Relaxed structures: Pbcn W2C(101) on F-43m AlSb(110)

3 cells of W2C(101) on 5 of AlSb(110), with [010] along [001]; the film is strained by +3.7% and +1.7% in the plane and −1.8% along its normal. The learned potential PET-MAD placed the film on the substrate, for up to three pairs of terminations. DFT then relaxed up to 6 Å on each side of the interface, with the rest of the substrate held and the rest of the film rigid, and the same atoms of each slab alone.

The strained slab of Pbcn W2C(101) alone (42 C and 84 W atoms), relaxed in r2SCAN+rVV10:
126
Lattice="0 6.1652 0 -21.7972 0 0 0 0 25.6" pbc="T T F"
W -17.655 4.202 7.063
W -10.39 4.202 7.063
W -3.124 4.202 7.063
C -21.2 4.645 7.748
C -13.935 4.645 7.748
C -6.669 4.645 7.748
W -15.399 3.18 7.862
W -8.133 3.18 7.862
W -0.868 3.18 7.862
C -17.595 6.088 7.866
C -10.329 6.088 7.866
C -3.063 6.088 7.866
W -15.415 6.107 8.048
W -8.149 6.107 8.048
W -0.883 6.107 8.048
W -19.686 5.966 8.447
W -12.42 5.966 8.447
W -5.155 5.966 8.447
W -19.736 3.275 8.468
W -12.47 3.275 8.468
W -5.204 3.275 8.468
W -17.389 1.445 9.382
W -10.123 1.445 9.382
W -2.857 1.445 9.382
W -17.382 4.56 9.503
W -10.116 4.56 9.503
W -2.851 4.56 9.503
C -19.518 1.509 9.701
C -12.252 1.509 9.701
C -4.986 1.509 9.701
C -15.877 3.009 9.801
C -8.611 3.009 9.801
C -1.345 3.009 9.801
W -21.667 1.45 9.941
W -14.402 1.45 9.941
W -7.136 1.45 9.941
W -21.709 4.597 10.077
W -14.443 4.597 10.077
W -7.178 4.597 10.077
W -19.395 0.002 11.228
W -12.129 0.002 11.228
W -4.863 0.002 11.228
W -19.363 3.044 11.161
W -12.097 3.044 11.161
W -4.832 3.044 11.161
C -21.543 0.018 11.479
C -14.277 0.018 11.479
C -7.011 0.018 11.479
C -17.93 4.597 11.521
C -10.665 4.597 11.521
C -3.399 4.597 11.521
W -16.433 6.162 11.739
W -9.167 6.162 11.739
W -1.902 6.162 11.739
W -16.454 3.052 11.801
W -9.188 3.052 11.801
W -1.922 3.052 11.801
W -21.361 1.524 12.945
W -14.095 1.524 12.945
W -6.83 1.524 12.945
W -21.388 4.602 12.904
W -14.122 4.602 12.904
W -6.856 4.602 12.904
C -16.25 1.498 13.207
C -8.984 1.498 13.207
C -1.718 1.498 13.207
C -19.904 3.074 13.209
C -12.638 3.074 13.209
C -5.372 3.074 13.209
W -18.412 1.51 13.459
W -11.147 1.51 13.459
W -3.881 1.51 13.459
W -18.403 4.595 13.51
W -11.137 4.595 13.51
W -3.871 4.595 13.51
W -16.128 3.081 14.592
W -8.863 3.081 14.592
W -1.597 3.081 14.592
W -16.126 0.015 14.685
W -8.861 0.015 14.685
W -1.595 0.015 14.685
C -14.664 4.614 14.925
C -7.398 4.614 14.925
C -0.133 4.614 14.925
C -18.278 6.162 14.94
C -11.012 6.162 14.94
C -3.746 6.162 14.94
W -20.453 3.057 15.213
W -13.187 3.057 15.213
W -5.921 3.057 15.213
W -20.414 6.136 15.166
W -13.149 6.136 15.166
W -5.883 6.136 15.166
W -18.056 1.528 16.439
W -10.79 1.528 16.439
W -3.524 1.528 16.439
W -18.025 4.558 16.389
W -10.759 4.558 16.389
W -3.493 4.558 16.389
C -20.262 1.53 16.629
C -12.996 1.53 16.629
C -5.731 1.53 16.629
C -16.612 3.043 16.746
C -9.347 3.043 16.746
C -2.081 3.043 16.746
W -15.182 1.533 16.812
W -7.916 1.533 16.812
W -0.65 1.533 16.812
W -15.085 4.526 16.943
W -7.819 4.526 16.943
W -0.553 4.526 16.943
W -19.994 3.314 17.792
W -12.728 3.314 17.792
W -5.462 3.314 17.792
W -20.317 6.146 17.957
W -13.052 6.146 17.957
W -5.786 6.146 17.957
C -15.088 0.048 18.319
C -7.823 0.048 18.319
C -0.557 0.048 18.319
W -17.18 6.061 18.255
W -9.914 6.061 18.255
W -2.648 6.061 18.255
C -18.775 4.796 18.491
C -11.509 4.796 18.491
C -4.243 4.796 18.491

The interface (55 Al, 42 C, 55 Sb and 84 W atoms), relaxed in r2SCAN+rVV10:
236
Lattice="0 6.1652 0 -21.7972 0 0 0 0 48" pbc="T T F"
Sb -19.622 1.735 6.816
Sb -15.262 1.735 6.816
Sb -10.903 1.735 6.816
Sb -6.543 1.735 6.816
Sb -2.184 1.735 6.816
Al -17.445 0.486 7.626
Al -13.085 0.486 7.626
Al -8.726 0.486 7.626
Al -4.366 0.486 7.626
Al -0.007 0.486 7.626
Al -19.615 3.056 9.144
Al -15.256 3.056 9.144
Al -10.896 3.056 9.144
Al -6.537 3.056 9.144
Al -2.177 3.056 9.144
Sb -17.436 4.606 9.282
Sb -13.076 4.606 9.282
Sb -8.717 4.606 9.282
Sb -4.357 4.606 9.282
Sb 0.002 4.606 9.282
Al -17.439 0.02 11.442
Al -13.079 0.02 11.442
Al -8.72 0.02 11.442
Al -4.36 0.02 11.442
Al -0.001 0.02 11.442
Sb -19.616 1.57 11.396
Sb -15.257 1.57 11.396
Sb -10.897 1.57 11.396
Sb -6.538 1.57 11.396
Sb -2.178 1.57 11.396
Al -19.617 3.083 13.599
Al -15.258 3.083 13.599
Al -10.899 3.083 13.599
Al -6.539 3.083 13.599
Al -2.18 3.083 13.599
Sb -17.438 4.624 13.599
Sb -13.078 4.624 13.599
Sb -8.719 4.624 13.599
Sb -4.359 4.624 13.599
Sb 0 4.624 13.599
Al -17.438 0 15.779
Al -13.078 0 15.779
Al -8.719 0 15.779
Al -4.359 0 15.779
Al 0 0 15.779
Sb -19.617 1.541 15.779
Sb -15.258 1.541 15.779
Sb -10.899 1.541 15.779
Sb -6.539 1.541 15.779
Sb -2.18 1.541 15.779
Al -19.617 3.083 17.958
Al -15.258 3.083 17.958
Al -10.899 3.083 17.958
Al -6.539 3.083 17.958
Al -2.18 3.083 17.958
Sb -17.438 4.624 17.958
Sb -13.078 4.624 17.958
Sb -8.719 4.624 17.958
Sb -4.359 4.624 17.958
Sb 0 4.624 17.958
Al -17.438 0 20.138
Al -13.078 0 20.138
Al -8.719 0 20.138
Al -4.359 0 20.138
Al 0 0 20.138
Sb -19.617 1.541 20.138
Sb -15.258 1.541 20.138
Sb -10.899 1.541 20.138
Sb -6.539 1.541 20.138
Sb -2.18 1.541 20.138
Al -19.617 3.083 22.318
Al -15.258 3.083 22.318
Al -10.899 3.083 22.318
Al -6.539 3.083 22.318
Al -2.18 3.083 22.318
Sb -17.438 4.624 22.318
Sb -13.078 4.624 22.318
Sb -8.719 4.624 22.318
Sb -4.359 4.624 22.318
Sb 0 4.624 22.318
Al -8.712 0.071 24.385
Sb -10.939 1.472 24.376
Sb -6.5 1.471 24.368
Sb -2.165 1.487 24.43
Al -21.705 0.054 24.483
Al -4.334 6.157 24.464
Sb -19.51 1.56 24.582
Sb -15.3 1.569 24.579
Al -13.138 6.147 24.564
Al -17.422 6.047 24.7
Al -6.521 3.117 26.365
Al -10.94 3.15 26.371
Sb -21.769 4.378 26.42
Sb -8.686 4.576 26.405
Al -2.335 3.103 26.509
Sb -4.464 4.73 26.693
Al -15.312 3.194 26.756
Sb -13.043 4.668 26.84
Al -19.482 2.897 26.959
Sb -17.46 4.788 27.213
Sb -10.195 1.733 28.441
Sb -3.561 1.679 28.438
Al -8.188 5.827 28.623
Sb -6.515 1.844 28.735
Sb -0.424 1.752 28.931
Al -0.104 5.141 28.868
Sb -15.172 1.788 29.052
Al -19.22 1.691 29.383
Al -12.199 5.074 29.432
Al -4.725 5.115 29.439
W -17.044 0.191 30.41
W -9.949 0.152 30.525
W -2.469 0.22 30.46
C -15.662 4.821 30.535
C -8.452 4.821 30.503
C -19.234 3.335 30.629
W -17.135 3.348 30.621
W -2.683 3.288 30.616
C -1.146 4.81 30.599
C -12.083 3.323 30.652
W -10.017 3.374 30.665
C -4.725 3.368 30.702
W -6.922 0.144 31.015
W -21.327 3.461 31.029
W -6.776 3.514 30.978
W -14.241 0.085 31.093
W -14.099 3.488 31.058
W -21.422 0.172 31.163
W -19.167 4.933 32.016
W -11.908 5.011 32.132
W -4.594 4.995 32.134
W -19.113 1.829 32.197
W -11.878 1.92 32.24
W -4.571 1.877 32.214
C -6.725 1.853 32.333
C -17.639 0.286 32.351
C -3.069 0.297 32.407
C -14.018 1.824 32.374
C -21.254 1.867 32.427
C -10.358 0.313 32.493
W -16.165 1.854 32.602
W -8.869 1.856 32.579
W -1.595 1.823 32.651
W -16.181 4.92 32.721
W -8.828 4.944 32.716
W -1.585 4.903 32.733
W -21.088 0.276 33.831
W -13.846 0.278 33.799
W -6.593 0.267 33.783
W -13.873 3.339 33.904
W -21.105 3.364 33.913
W -6.587 3.354 33.876
C -16.007 3.334 34.124
C -8.729 3.33 34.103
C -1.46 3.329 34.133
C -19.608 4.913 34.075
C -12.369 4.904 34.126
C -5.085 4.917 34.123
W -18.134 0.255 34.417
W -3.612 3.332 34.374
W -18.149 3.356 34.371
W -10.87 3.359 34.384
W -10.858 0.228 34.48
W -3.572 0.249 34.451
W -15.847 4.906 35.539
W -8.581 4.906 35.539
W -1.315 4.906 35.539
W -15.82 1.819 35.581
W -8.555 1.819 35.581
W -1.289 1.819 35.581
C -21.629 0.269 35.844
C -14.363 0.269 35.844
C -7.097 0.269 35.844
C -17.974 1.845 35.842
C -10.709 1.845 35.842
C -3.443 1.845 35.842
W -20.137 1.833 36.094
W -12.871 1.833 36.094
W -5.606 1.833 36.094
W -20.128 4.913 36.145
W -12.862 4.913 36.145
W -5.596 4.913 36.145
W -17.848 0.275 37.257
W -10.582 0.275 37.257
W -3.317 0.275 37.257
W -17.821 3.351 37.308
W -10.555 3.351 37.308
W -3.289 3.351 37.308
C -19.999 3.334 37.52
C -12.733 3.334 37.52
C -5.467 3.334 37.52
C -16.384 4.912 37.592
C -9.118 4.912 37.592
C -1.852 4.912 37.592
W -14.883 3.373 37.815
W -7.617 3.373 37.815
W -0.352 3.373 37.815
W -14.898 0.272 37.856
W -7.633 0.272 37.856
W -0.367 0.272 37.856
W -19.822 4.861 38.965
W -12.556 4.861 38.965
W -5.291 4.861 38.965
W -19.839 1.877 39.055
W -12.573 1.877 39.055
W -5.308 1.877 39.055
C -18.367 0.285 39.255
C -11.101 0.285 39.255
C -3.835 0.285 39.255
C -14.729 1.838 39.293
C -7.463 1.838 39.293
C -0.197 1.838 39.293
W -16.846 1.818 39.528
W -9.58 1.818 39.528
W -2.314 1.818 39.528
W -16.803 4.977 39.657
W -9.537 4.977 39.657
W -2.271 4.977 39.657
W -21.675 0.088 40.477
W -14.409 0.088 40.477
W -7.144 0.088 40.477
W -14.677 3.481 40.597
W -7.411 3.481 40.597
W -0.145 3.481 40.597
W -18.811 3.342 40.963
C -16.732 3.328 40.982
W -11.545 3.342 40.963
C -9.466 3.328 40.982
W -4.279 3.342 40.963
C -2.2 3.328 40.982
W -19.074 0.244 41.108
W -11.809 0.244 41.108
W -4.543 0.244 41.108
C -20.366 4.75 41.248
C -13.1 4.75 41.248
C -5.834 4.75 41.248

The strained slab of Pbcn W2C(101) alone (42 C and 84 W atoms), relaxed in r2SCAN+rVV10:
126
Lattice="0 6.1652 0 -21.7972 0 0 0 0 24" pbc="T T F"
C -15.583 4.739 6.529
C -8.318 4.74 6.53
C -1.052 4.74 6.53
W -16.867 0.217 6.742
W -9.601 0.219 6.742
W -2.336 0.219 6.742
C -19.242 3.304 6.844
C -11.976 3.304 6.843
C -4.711 3.304 6.843
W -17.16 3.343 6.89
W -9.894 3.341 6.889
W -2.628 3.342 6.889
W -21.271 3.477 7.224
W -14.005 3.477 7.224
W -6.74 3.477 7.224
W -21.519 0.057 7.387
W -14.253 0.056 7.388
W -6.987 0.057 7.387
W -19.135 4.993 8.18
W -11.869 4.993 8.18
W -4.603 4.993 8.18
W -19.131 1.822 8.325
W -11.864 1.822 8.325
W -4.599 1.822 8.325
C -21.25 1.839 8.532
C -13.984 1.839 8.532
C -6.718 1.839 8.532
C -17.588 0.286 8.589
C -10.322 0.286 8.589
C -3.057 0.286 8.589
W -16.122 1.867 8.773
W -8.856 1.867 8.773
W -1.59 1.867 8.773
W -16.121 4.858 8.849
W -8.856 4.858 8.849
W -1.591 4.858 8.849
W -21.049 0.259 9.975
W -13.783 0.26 9.975
W -6.518 0.26 9.975
W -21.089 3.336 10.047
W -13.823 3.337 10.047
W -6.557 3.337 10.047
C -19.586 4.886 10.223
C -12.32 4.886 10.223
C -5.054 4.886 10.223
C -15.966 3.313 10.304
C -8.7 3.313 10.304
C -1.434 3.313 10.305
W -18.12 3.331 10.549
W -10.854 3.331 10.549
W -3.588 3.331 10.549
W -18.096 0.228 10.593
W -10.831 0.228 10.593
W -3.566 0.227 10.593
W -15.783 1.798 11.74
W -8.518 1.798 11.74
W -1.252 1.798 11.74
W -15.81 4.886 11.699
W -8.544 4.886 11.699
W -1.279 4.886 11.699
C -21.592 0.249 12.004
C -14.326 0.249 12.004
C -7.06 0.249 12.004
C -17.938 1.824 12.002
C -10.672 1.824 12.002
C -3.406 1.824 12.002
W -20.1 1.812 12.253
W -12.834 1.812 12.253
W -5.569 1.812 12.253
W -20.091 4.893 12.305
W -12.825 4.893 12.305
W -5.559 4.893 12.305
W -17.811 0.255 13.416
W -10.546 0.255 13.416
W -3.28 0.255 13.416
W -17.784 3.331 13.468
W -10.518 3.331 13.468
W -3.253 3.331 13.468
C -19.962 3.314 13.679
C -12.696 3.314 13.679
C -5.43 3.314 13.679
C -16.347 4.891 13.751
C -9.081 4.891 13.751
C -1.816 4.891 13.751
W -14.861 0.251 14.016
W -7.596 0.251 14.016
W -0.33 0.251 14.016
W -14.846 3.353 13.974
W -7.58 3.353 13.974
W -0.315 3.353 13.974
W -19.785 4.841 15.125
W -12.52 4.841 15.125
W -5.254 4.841 15.125
W -19.802 1.857 15.214
W -12.537 1.857 15.214
W -5.271 1.857 15.214
C -18.33 0.264 15.415
C -11.064 0.264 15.415
C -3.798 0.264 15.415
C -14.692 1.818 15.453
C -7.426 1.818 15.453
C -0.16 1.818 15.453
W -16.809 1.798 15.687
W -9.543 1.798 15.687
W -2.277 1.798 15.687
W -16.766 4.957 15.816
W -9.5 4.957 15.816
W -2.234 4.957 15.816
W -21.639 0.068 16.636
W -14.373 0.068 16.636
W -7.107 0.068 16.636
W -14.64 3.461 16.756
W -7.374 3.461 16.756
W -0.108 3.461 16.756
W -18.774 3.321 17.122
C -16.695 3.308 17.141
W -11.508 3.321 17.122
C -9.429 3.308 17.141
W -4.242 3.321 17.122
C -2.163 3.308 17.141
W -19.037 0.223 17.267
W -11.772 0.223 17.267
W -4.506 0.223 17.267
C -20.329 4.729 17.408
C -13.063 4.729 17.408
C -5.798 4.729 17.408

The interface (55 Al, 42 C, 55 Sb and 84 W atoms), relaxed in r2SCAN+rVV10:
236
Lattice="0 6.1652 0 -21.7972 0 0 0 0 48" pbc="T T F"
Sb -19.622 1.735 6.579
Sb -15.262 1.735 6.579
Sb -10.903 1.735 6.579
Sb -6.543 1.735 6.579
Sb -2.184 1.735 6.579
Al -17.445 0.486 7.389
Al -13.085 0.486 7.389
Al -8.726 0.486 7.389
Al -4.366 0.486 7.389
Al -0.007 0.486 7.389
Al -19.615 3.056 8.907
Al -15.256 3.056 8.907
Al -10.896 3.056 8.907
Al -6.537 3.056 8.907
Al -2.177 3.056 8.907
Sb -17.436 4.606 9.046
Sb -13.076 4.606 9.046
Sb -8.717 4.606 9.046
Sb -4.357 4.606 9.046
Sb 0.002 4.606 9.046
Al -17.439 0.02 11.205
Al -13.079 0.02 11.205
Al -8.72 0.02 11.205
Al -4.36 0.02 11.205
Al -0.001 0.02 11.205
Sb -19.616 1.57 11.16
Sb -15.257 1.57 11.16
Sb -10.897 1.57 11.16
Sb -6.538 1.57 11.16
Sb -2.178 1.57 11.16
Al -19.617 3.083 13.362
Al -15.258 3.083 13.362
Al -10.899 3.083 13.362
Al -6.539 3.083 13.362
Al -2.18 3.083 13.362
Sb -17.438 4.624 13.362
Sb -13.078 4.624 13.362
Sb -8.719 4.624 13.362
Sb -4.359 4.624 13.362
Sb 0 4.624 13.362
Al -17.438 0 15.542
Al -13.078 0 15.542
Al -8.719 0 15.542
Al -4.359 0 15.542
Al 0 0 15.542
Sb -19.617 1.541 15.542
Sb -15.258 1.541 15.542
Sb -10.899 1.541 15.542
Sb -6.539 1.541 15.542
Sb -2.18 1.541 15.542
Al -19.617 3.083 17.722
Al -15.258 3.083 17.722
Al -10.899 3.083 17.722
Al -6.539 3.083 17.722
Al -2.18 3.083 17.722
Sb -17.438 4.624 17.722
Sb -13.078 4.624 17.722
Sb -8.719 4.624 17.722
Sb -4.359 4.624 17.722
Sb 0 4.624 17.722
Al -17.438 0 19.901
Al -13.078 0 19.901
Al -8.719 0 19.901
Al -4.359 0 19.901
Al 0 0 19.901
Sb -19.617 1.541 19.901
Sb -15.258 1.541 19.901
Sb -10.899 1.541 19.901
Sb -6.539 1.541 19.901
Sb -2.18 1.541 19.901
Al -19.617 3.083 22.081
Al -15.258 3.083 22.081
Al -10.899 3.083 22.081
Al -6.539 3.083 22.081
Al -2.18 3.083 22.081
Sb -17.438 4.624 22.081
Sb -13.078 4.624 22.081
Sb -8.719 4.624 22.081
Sb -4.359 4.624 22.081
Sb 0 4.624 22.081
Al -13.094 0.028 24.213
Sb -19.633 1.493 24.229
Sb -15.261 1.54 24.218
Sb -10.887 1.521 24.206
Sb -6.569 1.51 24.246
Al -17.42 0.011 24.252
Al -4.336 0.012 24.258
Al -8.73 6.132 24.302
Al -0.054 6.149 24.284
Sb -2.179 1.588 24.361
Al -10.903 3.226 26.222
Al -19.551 3.164 26.28
Sb -4.351 4.435 26.317
Sb -13.131 4.616 26.328
Al -15.292 3.04 26.401
Al -6.671 3.107 26.382
Sb -17.38 4.667 26.437
Sb -21.778 4.618 26.496
Sb -8.772 4.757 26.614
Al -2.118 2.94 26.748
Sb -11.079 1.766 28.412
Al -4.998 5.867 28.361
Al -13.197 6.149 28.478
Sb -15.304 1.522 28.593
Sb -6.766 1.651 28.613
Sb -19.852 2.069 28.664
Al -21.478 6.067 28.764
Sb -2.15 1.135 28.944
Al -8.986 0.01 29.032
Al -17.111 5.486 28.986
C -12.926 5.039 30.107
C -5.625 5.08 30.093
C -16.667 3.762 30.224
C -20.36 5.125 30.154
C -9.283 3.539 30.302
W -21.775 3.629 30.288
W -14.552 3.754 30.283
W -7.226 3.789 30.312
C -2.031 3.763 30.343
W -11.329 3.62 30.571
W -18.703 3.788 30.638
W -18.91 0.329 30.698
W -11.479 0.317 30.72
W -4.271 0.486 30.708
W -4.052 3.835 30.739
W -9.253 5.302 31.614
W -1.942 2.112 31.713
W -16.488 2.187 31.723
W -16.526 5.38 31.709
W -1.98 5.37 31.705
C -0.457 0.642 31.946
C -15.01 0.657 31.93
C -18.663 2.123 31.92
C -11.394 2.121 31.934
W -9.197 2.171 31.88
C -7.736 0.657 31.96
C -4.118 2.196 31.965
W -20.83 2.177 32.21
W -13.576 2.182 32.167
W -6.282 2.191 32.176
W -13.553 5.302 32.214
W -6.285 5.346 32.204
W -20.861 5.3 32.27
W -11.182 0.627 33.388
W -18.421 0.667 33.382
W -3.913 0.679 33.4
W -18.461 3.666 33.449
W -11.193 3.678 33.465
W -3.938 3.719 33.465
C -13.35 3.686 33.642
C -6.079 3.7 33.649
C -20.609 3.674 33.687
C -16.979 5.242 33.687
C -9.72 5.225 33.671
C -2.457 5.266 33.682
W -15.49 3.658 33.905
W -8.22 3.693 33.931
W -15.487 0.596 34.02
W -8.232 0.563 34.032
W -0.968 0.598 34.03
W -0.947 3.702 33.955
W -20.449 5.267 35.089
W -13.187 5.272 35.076
W -5.931 5.269 35.084
W -20.463 2.186 35.195
W -13.198 2.194 35.172
W -5.934 2.177 35.161
C -18.991 0.625 35.412
C -11.725 0.625 35.412
C -4.459 0.625 35.412
C -15.337 2.201 35.41
C -8.071 2.201 35.41
C -0.805 2.201 35.41
W -17.499 2.189 35.662
W -10.233 2.189 35.662
W -2.968 2.189 35.662
W -17.49 5.269 35.713
W -10.224 5.269 35.713
W -2.958 5.269 35.713
W -15.217 0.641 36.821
W -7.951 0.641 36.821
W -0.685 0.641 36.821
W -15.197 3.71 36.861
W -7.932 3.71 36.861
W -0.666 3.71 36.861
C -17.367 3.686 37.113
C -10.101 3.686 37.113
C -2.835 3.686 37.113
C -20.984 5.269 37.085
C -13.719 5.269 37.085
C -6.453 5.269 37.085
W -19.522 3.7 37.414
W -12.256 3.7 37.414
W -4.99 3.7 37.414
W -19.523 0.63 37.453
W -12.257 0.63 37.453
W -4.991 0.63 37.453
W -17.221 5.253 38.518
W -9.956 5.253 38.518
W -2.69 5.253 38.518
W -17.237 2.253 38.666
W -9.971 2.253 38.666
W -2.705 2.253 38.666
C -15.774 0.682 38.809
C -8.508 0.682 38.809
C -1.242 0.682 38.809
C -19.39 2.167 38.929
C -12.124 2.167 38.929
C -4.859 2.167 38.929
W -21.55 5.274 39.084
W -14.284 5.274 39.084
W -7.019 5.274 39.084
W -21.515 2.239 39.21
W -14.25 2.239 39.21
W -6.984 2.239 39.21
W -19.146 0.431 40.177
W -11.88 0.431 40.177
W -4.614 0.431 40.177
W -19.238 3.871 40.183
W -11.973 3.871 40.183
W -4.707 3.871 40.183
W -16.21 3.718 40.599
W -8.945 3.718 40.599
W -1.679 3.718 40.599
W -16.236 0.535 40.742
W -8.97 0.535 40.742
W -1.704 0.535 40.742
C -21.312 3.717 40.728
C -14.046 3.717 40.728
C -6.78 3.717 40.728
C -17.675 5.201 40.771
C -10.409 5.201 40.771
C -3.144 5.201 40.771
W -21.23 5.593 41.508
W -13.964 5.593 41.508
W -6.698 5.593 41.508

The strained slab of Pbcn W2C(101) alone (42 C and 84 W atoms), relaxed in r2SCAN+rVV10:
126
Lattice="0 6.1652 0 -21.7972 0 0 0 0 25.6" pbc="T T F"
C -20.183 5.09 7.082
C -12.918 5.089 7.082
C -5.652 5.09 7.082
C -16.6 3.678 7.323
C -9.334 3.678 7.323
C -2.068 3.678 7.323
W -21.765 3.793 7.392
W -14.499 3.793 7.392
W -7.233 3.793 7.392
W -18.651 3.755 7.679
W -11.386 3.755 7.679
W -4.12 3.755 7.679
W -18.957 0.418 7.794
W -11.691 0.417 7.794
W -4.426 0.417 7.794
W -16.608 5.362 8.664
W -9.342 5.362 8.664
W -2.077 5.362 8.664
W -16.554 2.175 8.782
W -9.288 2.175 8.782
W -2.022 2.175 8.782
C -15.098 0.668 8.875
C -7.832 0.668 8.875
C -0.567 0.668 8.875
C -18.719 2.189 8.954
C -11.453 2.19 8.954
C -4.188 2.189 8.954
W -20.888 2.154 9.153
W -13.623 2.154 9.153
W -6.357 2.154 9.153
W -20.93 5.337 9.166
W -13.664 5.337 9.166
W -6.399 5.337 9.166
W -18.482 0.68 10.383
W -11.216 0.68 10.383
W -3.951 0.68 10.383
W -18.545 3.704 10.456
W -11.279 3.704 10.456
W -4.013 3.704 10.456
C -20.689 3.7 10.649
C -13.423 3.7 10.649
C -6.157 3.7 10.649
C -17.046 5.257 10.663
C -9.78 5.257 10.663
C -2.515 5.257 10.663
W -15.551 3.71 10.92
W -8.284 3.71 10.92
W -1.019 3.71 10.92
W -15.566 0.609 11.007
W -8.3 0.609 11.007
W -1.034 0.609 11.007
W -20.533 5.3 12.062
W -13.267 5.3 12.062
W -6.001 5.3 12.062
W -20.525 2.2 12.168
W -13.259 2.2 12.168
W -5.994 2.2 12.168
C -19.048 0.643 12.4
C -11.782 0.643 12.4
C -4.516 0.643 12.4
C -15.394 2.218 12.398
C -8.128 2.218 12.398
C -0.862 2.218 12.398
W -17.556 2.206 12.649
W -10.29 2.206 12.649
W -3.025 2.206 12.649
W -17.547 5.287 12.701
W -10.281 5.287 12.701
W -3.015 5.287 12.701
W -15.274 0.659 13.809
W -8.008 0.659 13.809
W -0.742 0.659 13.809
W -15.254 3.727 13.849
W -7.989 3.727 13.849
W -0.723 3.727 13.849
C -17.424 3.704 14.101
C -10.158 3.704 14.101
C -2.892 3.704 14.101
C -21.041 5.287 14.073
C -13.776 5.287 14.073
C -6.51 5.287 14.073
W -19.58 0.647 14.441
W -12.314 0.647 14.441
W -5.048 0.647 14.441
W -19.579 3.717 14.402
W -12.313 3.717 14.402
W -5.048 3.717 14.402
W -17.278 5.271 15.506
W -10.012 5.271 15.506
W -2.747 5.271 15.506
W -17.294 2.271 15.654
W -10.028 2.271 15.654
W -2.762 2.271 15.654
C -15.831 0.699 15.797
C -8.565 0.699 15.797
C -1.299 0.699 15.797
C -19.447 2.185 15.917
C -12.181 2.185 15.917
C -4.916 2.185 15.917
W -21.607 5.292 16.072
W -14.341 5.292 16.072
W -7.075 5.292 16.072
W -21.572 2.257 16.198
W -14.307 2.257 16.198
W -7.041 2.257 16.198
W -19.203 0.449 17.165
W -11.937 0.449 17.165
W -4.671 0.449 17.165
W -19.295 3.889 17.17
W -12.03 3.889 17.17
W -4.764 3.889 17.17
W -16.267 3.735 17.587
W -9.002 3.735 17.587
W -1.736 3.735 17.587
W -16.293 0.552 17.73
W -9.027 0.552 17.73
W -1.761 0.552 17.73
C -21.369 3.735 17.715
C -14.103 3.735 17.715
C -6.837 3.735 17.715
C -17.732 5.219 17.759
C -10.466 5.219 17.759
C -3.201 5.219 17.759
W -21.287 5.61 18.496
W -14.021 5.61 18.496
W -6.755 5.61 18.496
